Relaxed surfaces of CaScH5 (C2/c)

Miller indices refer to the conventional cell with roughly a = 3.9 Å, b = 14.3 Å, c = 5.1 Å, beta = 92.6°. A slab's termination, or an adsorbate's site, needn't be the most stable one. Unless it was free, the lattice is the bulk crystal's, which may come from another functional.

A (111) slab (8 Ca, 40 H and 8 Sc atoms), relaxed in r2SCAN:
56
Lattice="6.5386 0 0 1.225 7.2524 0 0 0 26.099" pbc="T T F"
H 1.688 0.78 7.708
H 5.525 2.558 7.704
H 4.871 5.823 7.652
H 2.365 4.606 7.992
Ca 3.213 2.593 8.426
H 1.409 6.453 8.416
Ca 6.519 4.659 8.638
Sc 6.426 1.072 8.755
Sc 3.372 6.151 8.883
H 4.33 0.689 9.077
H 0.991 2.675 9.135
H 4.305 4.43 9.384
H 1.598 0.653 9.873
H 5.536 2.14 10.159
H 2.405 5.339 10.505
H 7.152 7.251 10.509
H 4.676 6.337 10.589
H 3.189 2.504 10.701
H 6.58 4.463 10.912
Sc 4.24 0.882 11.112
Ca 0.972 2.268 11.488
Ca 4.317 4.337 11.683
Sc 1.08 5.813 11.995
H 5.221 2.238 12.229
H 1.127 0.065 12.268
H 2.026 4.085 12.402
H 6.379 7.234 12.64
H 3.015 1.238 12.807
H 6.387 4.758 13.292
H 4.248 6.014 13.459
H 0.838 1.911 13.697
H 1.737 5.931 13.831
H 4.182 3.758 13.87
Sc 1.784 0.183 14.104
Ca 5.086 1.659 14.416
Ca 1.892 3.728 14.611
Sc 5.162 5.114 14.987
H 2.823 1.533 15.187
H 6.213 3.492 15.398
H 5.952 6.912 15.51
H 0.459 0.657 15.594
H 3.475 5.997 15.59
H 3.866 3.856 15.939
H 1.265 5.342 16.226
H 5.097 1.566 16.715
H 1.873 3.32 16.964
H 5.072 5.307 17.022
Sc 7.255 7.098 17.216
Sc 2.976 4.924 17.344
Ca 2.883 1.337 17.461
Ca 6.19 3.403 17.673
H 2.68 6.796 17.683
H 0.498 1.39 18.107
H 4.531 0.173 18.447
H 3.877 3.438 18.395
H 1.176 5.216 18.391

A (010) slab (4 Ca, 20 H and 4 Sc atoms), relaxed in r2SCAN:
28
Lattice="3.8878 0 0 -0.2325 5.077 0 0 0 27.3884" pbc="T T F"
H 3.738 2.576 7.525
H -0.199 5.04 7.525
Ca 1.77 3.808 7.856
H 1.886 1.269 8.35
Sc -0.058 1.269 9.042
H 0.754 3.003 9.654
H 2.785 4.612 9.654
H 0.871 0.472 10.644
H 2.9 2.067 10.644
Sc -0.174 3.808 11.211
H 1.77 3.808 11.936
Ca 1.886 1.269 12.607
H -0.104 2.572 12.785
H 3.643 5.043 12.785
H 1.956 0.034 14.603
H 1.815 2.505 14.603
Ca -0.174 3.808 14.782
H -0.058 1.269 15.453
Sc 1.886 1.269 16.178
H 2.699 3.01 16.745
H 0.84 4.605 16.745
H 2.815 0.465 17.734
H 0.957 2.074 17.734
Sc 1.77 3.808 18.347
H -0.174 3.808 19.039
Ca -0.058 1.269 19.533
H 1.911 0.037 19.863
H 1.861 2.501 19.863

A (041) slab (8 Ca, 40 H and 8 Sc atoms), relaxed in r2SCAN:
56
Lattice="3.8878 0 0 1.4788 12.3864 0 0 0 26.3445" pbc="T T F"
H 3.848 3.998 7.676
H 2.486 1.467 7.913
H 1.727 10.584 7.955
H 3.61 7.563 8.074
H 1.656 6.1 8.21
Ca 3.687 11.699 8.641
Sc 3.584 5.666 8.722
Sc 4.024 2.471 8.927
Ca 1.699 8.46 8.989
H 0.304 0.503 9.417
H 2.145 3.018 9.438
H 3.653 9.633 9.606
H 4.2 4.2 9.901
H 4.444 6.834 10.1
H 2.648 5.677 10.456
H 3.968 2.379 10.887
H 3.583 11.771 10.934
H 1.651 10.326 10.989
H 2.676 8.147 11.118
Ca 1.906 3.722 11.555
Sc 3.587 9.856 11.586
Ca 0.111 0.339 11.873
Sc 3.658 6.587 11.893
H 2.011 1.523 12.43
H 3.77 4.665 12.448
H 1.727 6.196 12.537
H 4.473 8.321 12.453
H 4.403 11.001 13.008
H 2.675 9.61 13.337
H 3.872 2.028 13.808
H 1.829 3.56 13.896
H 3.588 6.702 13.915
H 2.605 12.29 13.891
Sc 1.941 1.637 14.452
Ca 1.601 7.886 14.472
Ca 3.693 4.503 14.789
Sc 3.491 10.754 14.758
H 2.923 0.077 15.227
H 3.495 8.84 15.41
H 1.539 10.285 15.355
H 1.631 5.846 15.458
H 2.951 2.548 15.889
H 1.156 1.391 16.244
H 1.399 4.024 16.444
H 3.425 10.978 16.738
H 3.454 5.206 16.906
H 1.408 7.722 16.927
Sc 1.575 5.754 17.418
Ca 1.491 12.151 17.356
Sc 2.016 2.559 17.622
Ca 3.391 8.911 17.703
H 3.943 2.124 18.135
H 1.989 0.662 18.271
H 3.113 6.758 18.431
H 1.463 10.026 18.39
H 1.751 4.226 18.669

A (111) slab (12 Ca, 60 H and 12 Sc atoms), relaxed in r2SCAN with the first 28 atoms held:
84
Lattice="6.5386 0 0 1.225 7.2524 0 0 0 32.0043" pbc="T T F"
H 6.336 4.717 13.415
H 4.26 6.001 13.459
H 0.84 1.945 13.631
H 1.873 5.908 13.898
Sc 1.841 0.249 14.008
H 4.11 3.724 14.009
Ca 5.111 1.631 14.302
Ca 1.841 3.736 14.75
H 2.843 1.644 15.042
Sc 5.111 5.118 15.044
H 6.305 6.712 15.154
H 6.112 3.423 15.421
H 0.616 0.65 15.636
H 3.917 6.619 15.592
H 3.886 4.089 16.368
H 1.81 5.373 16.412
H 4.929 1.316 16.583
H 5.961 5.279 16.85
H 1.66 3.095 16.962
Sc 7.155 6.874 16.96
Ca 2.661 1.003 17.254
Ca 5.93 3.108 17.702
H 0.393 1.016 17.995
Sc 2.661 4.49 17.996
H 3.855 6.084 18.106
H 3.662 2.795 18.374
H 1.467 5.991 18.545
H 4.705 0.022 18.589
H 1.707 0.794 7.683
H 5.532 2.582 7.7
H 4.86 5.805 7.662
H 2.363 4.611 8.003
H 1.422 6.463 8.349
Ca 3.221 2.607 8.386
Sc 6.444 1.077 8.715
Ca 6.526 4.703 8.687
Sc 3.362 6.144 8.883
H 4.347 0.698 9.027
H 0.999 2.691 9.107
H 4.299 4.432 9.41
H 1.588 0.656 9.845
H 5.6 2.089 10.155
H 2.355 5.314 10.523
H 7.119 7.133 10.451
H 3.213 2.508 10.65
H 4.634 6.344 10.573
H 6.553 4.455 10.971
Sc 4.259 0.875 11.053
Ca 1.004 2.291 11.45
Ca 4.274 4.348 11.728
Sc 1.069 5.787 12.056
H 1.081 0.055 12.213
H 5.201 2.265 12.179
H 2.008 4.064 12.467
H 6.361 7.237 12.591
H 3.027 1.249 12.683
H 1.475 3.49 19.321
H 5.905 4.755 19.413
H 2.494 0.675 19.537
H 5.84 2.474 19.825
H 3.421 4.685 19.792
Sc 4.659 6.205 19.948
Ca 0.228 0.392 20.277
Ca 3.498 2.448 20.555
H 4.488 0.284 21.033
Sc 6.782 3.865 20.952
H 1.29 2.232 21.354
H 1.093 5.647 21.432
H 3.372 6.678 21.481
H 5.147 4.859 21.553
H 5.441 2.65 21.849
H 2.915 4.083 22.159
H 0.203 0.307 22.595
H 3.504 2.048 22.897
H 6.694 4.041 22.977
Sc 2.365 5.848 23.121
Ca 4.515 0.037 23.317
Sc 4.597 3.662 23.289
Ca 1.282 2.132 23.618
H 4.305 5.529 23.655
H 2.139 0.128 24.001
H 5.509 2.157 24.305
H 2.795 3.945 24.322
H 7.406 6.187 24.342
